Relaxed structures: Fm-3m Al(100) on I-43d Bi4Si3O12(100)

13 cells of Al(100) on 1 of Bi4Si3O12(100), with [05-1] along [001]; the film is strained by +1.0% and +1.0% in the plane and −0.9% along its normal. The learned potential PET-MAD placed the film on the substrate, for up to three pairs of terminations. DFT then relaxed up to 6 Å on each side of the interface, with the rest of the substrate held and the rest of the film rigid, and the same atoms of each slab alone.

The interface (Al78Bi32O96Si24), relaxed in r2SCAN+rVV10:
230
Lattice="10.2388 0 0 0 10.2388 0 0 0 46.08" pbc="T T F"
O 5.059 0.026 6.646
O 3.492 2.33 6.605
Si 4.612 1.431 7.307
O 4.052 5.006 7.753
O 1.182 4.825 7.87
Bi 3.845 8.925 7.873
Bi 1.823 2.095 8.119
O 5.817 2.278 8.061
O 9.797 1.547 8.505
Si 2.65 5.071 8.55
O 5.632 8.186 8.513
O 3.74 0.775 8.615
O 8.189 3.725 8.866
Bi 5.773 4.239 8.862
Bi 9.572 5.408 9.243
O 7.503 6.41 9.191
O 2.654 6.431 9.42
Si 9.009 2.445 9.542
O 2.712 3.661 9.505
Si 6.514 7.585 9.718
O 3.141 9.016 10.129
O 1.729 1.225 10.302
O 7.296 8.872 10.408
O 8.119 1.488 10.535
O 10.002 3.43 10.523
Bi 5.981 0.85 10.553
Bi 9.396 9.433 10.612
O 5.53 6.952 10.885
Si 2.539 0.011 11.013
O 5.628 3.016 10.989
O 9.674 7.285 11.048
Bi 3.343 6.974 11.347
Bi 1.866 3.362 11.518
O 1.183 5.471 11.65
O 3.84 4.78 11.779
O 3.794 0.629 11.882
O 1.363 9.545 11.935
Si 5.085 3.884 12.282
Si 0.015 6.396 12.285
O 6.462 0.614 12.664
O 8.897 9.624 12.664
O 6.337 4.734 12.893
O 9.021 5.505 12.893
Bi 8.508 3.389 13.108
Bi 6.85 6.85 13.108
O 4.505 2.945 13.496
O 0.614 7.294 13.496
Si 7.679 0 13.558
O 0.386 3.174 13.621
O 4.734 7.065 13.621
Bi 4.29 0.829 14.009
Bi 0.829 9.409 14.009
O 2.174 1.342 14.224
O 2.945 8.897 14.224
O 8.293 1.218 14.453
O 7.065 9.021 14.453
Si 1.28 2.56 14.838
Si 3.84 7.679 14.838
O 8.293 3.902 15.224
O 7.065 6.337 15.224
O 2.174 3.777 15.452
O 2.945 6.462 15.452
Bi 4.29 4.29 15.667
Bi 0.829 5.949 15.667
O 0.386 1.945 16.056
Si 7.679 5.119 16.118
O 4.734 8.293 16.056
O 4.505 2.174 16.18
O 0.614 8.065 16.18
Bi 8.508 1.73 16.568
Bi 6.85 8.508 16.568
O 6.337 0.386 16.783
O 9.021 9.853 16.783
O 6.462 4.505 17.012
O 8.897 5.734 17.012
Si 5.119 1.28 17.398
Si 0 8.959 17.398
O 3.777 4.505 17.783
O 1.342 5.734 17.783
O 3.902 0.386 18.012
O 1.218 9.853 18.012
Bi 1.73 1.73 18.227
Bi 3.389 8.508 18.227
O 5.734 2.174 18.615
O 9.624 8.065 18.615
O 9.853 1.945 18.74
Si 2.56 5.119 18.678
O 5.505 8.293 18.74
Bi 5.949 4.29 19.128
Bi 9.409 5.949 19.128
O 8.065 3.777 19.343
O 7.294 6.462 19.343
O 1.945 3.902 19.572
O 3.174 6.337 19.572
Si 8.959 2.56 19.957
Si 6.399 7.679 19.957
O 1.945 1.218 20.343
O 3.174 9.021 20.343
O 8.065 1.342 20.572
O 7.294 8.897 20.572
Bi 5.949 0.829 20.787
Bi 9.409 9.409 20.787
Si 2.56 0 21.237
O 9.853 3.174 21.175
O 5.505 7.065 21.175
O 5.734 2.945 21.3
O 9.624 7.294 21.3
Bi 1.73 3.389 21.688
Bi 3.389 6.85 21.688
O 3.902 4.734 21.903
O 1.218 5.505 21.903
O 1.32 9.611 22.067
O 3.736 0.617 22.181
Si 5.126 3.85 22.541
Si 0.011 6.415 22.498
O 6.379 0.516 22.879
O 8.864 9.616 22.9
O 6.368 4.739 23.115
Bi 8.48 3.399 23.286
O 9.163 5.5 23.312
O 4.544 2.934 23.733
O 0.686 7.355 23.66
O 0.278 2.932 23.764
Bi 6.721 6.826 23.779
Si 7.615 10.181 23.785
O 4.62 7.042 24.051
Bi 4.31 0.911 24.216
Bi 0.861 9.629 24.18
O 2.934 9.006 24.441
O 8.16 1.258 24.603
O 2.248 1.489 24.567
O 7.037 9.033 24.768
Si 1.148 2.57 25.102
Si 3.705 7.774 25.204
Bi 0.684 6.087 25.526
O 8.351 3.828 25.701
O 1.684 3.978 25.683
O 6.981 6.116 25.844
O 2.648 6.683 25.798
O 0.229 8.376 26.066
O 0.293 1.665 26.174
O 4.551 8.35 26.44
Bi 8.508 1.804 26.709
Si 7.834 5.053 26.675
Bi 6.393 9.112 27.182
Bi 3.6 4.329 27.297
O 9.108 5.703 27.473
Si 0.243 8.904 27.552
O 7.053 4.295 27.98
O 9.227 9.836 27.951
O 1.665 9.527 28.158
O 0.337 7.559 28.529
Al 9.552 6.157 29.151
Al 3.851 6.505 29.241
Al 5.858 4.954 29.252
Al 2.287 0.53 29.408
Al 8.046 3.478 29.44
Al 1.897 8.05 29.352
Al 4.02 2.68 29.547
Al 1.779 4.525 29.535
Al 6.356 1.147 29.568
Al 0.135 2.231 29.557
Al 7.011 7.594 29.591
Al 4.663 9.154 29.675
Al 8.694 9.992 29.669
Al 7.614 5.614 31.33
Al 6.034 3.278 31.446
Al 9.933 4.144 31.419
Al 9.165 7.983 31.449
Al 0.468 0.12 31.458
Al 2.085 2.526 31.517
Al 3.693 4.858 31.493
Al 1.31 6.462 31.509
Al 4.453 0.918 31.585
Al 8.379 1.721 31.553
Al 5.189 7.192 31.559
Al 2.812 8.877 31.647
Al 6.748 9.56 31.588
Al 2.452 0.559 33.523
Al 6.389 1.327 33.528
Al 0.099 2.114 33.485
Al 4.041 2.911 33.509
Al 7.982 3.683 33.475
Al 1.675 4.469 33.477
Al 5.65 5.25 33.474
Al 9.542 6.047 33.465
Al 3.245 6.813 33.505
Al 7.213 7.588 33.483
Al 0.854 8.418 33.506
Al 8.763 9.989 33.488
Al 4.844 9.185 33.551
Al 0.492 0.143 35.455
Al 4.43 0.931 35.455
Al 8.368 1.718 35.455
Al 2.067 2.506 35.455
Al 6.005 3.294 35.455
Al 9.943 4.081 35.455
Al 3.642 4.869 35.455
Al 7.58 5.657 35.455
Al 1.28 6.444 35.455
Al 5.218 7.232 35.455
Al 9.155 8.019 35.455
Al 2.855 8.807 35.455
Al 6.793 9.595 35.455
Al 2.462 0.537 37.453
Al 6.4 1.325 37.453
Al 0.099 2.112 37.453
Al 4.037 2.9 37.453
Al 7.975 3.688 37.453
Al 1.674 4.475 37.453
Al 5.612 5.263 37.453
Al 9.55 6.05 37.453
Al 3.249 6.838 37.453
Al 7.187 7.625 37.453
Al 0.887 8.413 37.453
Al 4.824 9.201 37.453
Al 8.762 9.988 37.453
Al 0.494 0.142 39.468
Al 4.432 0.929 39.468
Al 8.37 1.717 39.468
Al 2.069 2.504 39.468
Al 6.007 3.292 39.468
Al 9.945 4.08 39.468
Al 3.644 4.867 39.468
Al 7.582 5.655 39.468
Al 1.281 6.442 39.468
Al 5.219 7.23 39.468
Al 9.157 8.018 39.468
Al 2.857 8.805 39.468
Al 6.795 9.593 39.468

The strained slab of Fm-3m Al(100) alone (Al78), relaxed in r2SCAN+rVV10:
78
Lattice="10.2388 0 0 0 10.2388 0 0 0 23.04" pbc="T T F"
Al 2.427 0.553 6.579
Al 6.365 1.341 6.579
Al 0.065 2.128 6.579
Al 4.003 2.916 6.579
Al 7.94 3.704 6.579
Al 1.64 4.491 6.579
Al 5.578 5.279 6.579
Al 9.516 6.067 6.579
Al 3.215 6.854 6.579
Al 7.153 7.642 6.579
Al 0.852 8.429 6.579
Al 4.79 9.217 6.579
Al 8.728 10.005 6.579
Al 0.458 0.16 8.576
Al 4.396 0.947 8.576
Al 8.334 1.735 8.576
Al 2.033 2.522 8.576
Al 5.971 3.31 8.576
Al 9.909 4.098 8.576
Al 3.608 4.885 8.576
Al 7.546 5.673 8.576
Al 1.246 6.46 8.576
Al 5.184 7.248 8.576
Al 9.122 8.036 8.576
Al 2.821 8.823 8.576
Al 6.759 9.611 8.576
Al 2.427 0.553 10.559
Al 6.365 1.341 10.559
Al 0.064 2.129 10.559
Al 4.002 2.916 10.559
Al 7.94 3.704 10.559
Al 1.639 4.491 10.559
Al 5.577 5.279 10.559
Al 9.515 6.067 10.559
Al 3.214 6.854 10.559
Al 7.152 7.642 10.559
Al 0.852 8.429 10.559
Al 4.79 9.217 10.559
Al 8.728 10.005 10.559
Al 0.457 0.16 12.522
Al 4.395 0.947 12.522
Al 8.333 1.735 12.522
Al 2.033 2.522 12.522
Al 5.971 3.31 12.522
Al 9.909 4.098 12.522
Al 3.608 4.885 12.522
Al 7.546 5.673 12.522
Al 1.245 6.46 12.522
Al 5.183 7.248 12.522
Al 9.121 8.036 12.522
Al 2.82 8.823 12.522
Al 6.758 9.611 12.522
Al 2.427 0.553 14.52
Al 6.365 1.341 14.52
Al 0.065 2.129 14.52
Al 4.002 2.916 14.52
Al 7.94 3.704 14.52
Al 1.64 4.492 14.52
Al 5.578 5.279 14.52
Al 9.516 6.067 14.52
Al 3.215 6.854 14.52
Al 7.153 7.642 14.52
Al 0.852 8.429 14.52
Al 4.79 9.217 14.52
Al 8.728 10.005 14.52
Al 0.459 0.158 16.535
Al 4.397 0.946 16.535
Al 8.335 1.733 16.535
Al 2.034 2.521 16.535
Al 5.973 3.308 16.535
Al 9.911 4.096 16.535
Al 3.61 4.884 16.535
Al 7.548 5.671 16.535
Al 1.247 6.459 16.535
Al 5.185 7.246 16.535
Al 9.123 8.034 16.535
Al 2.822 8.822 16.535
Al 6.76 9.609 16.535
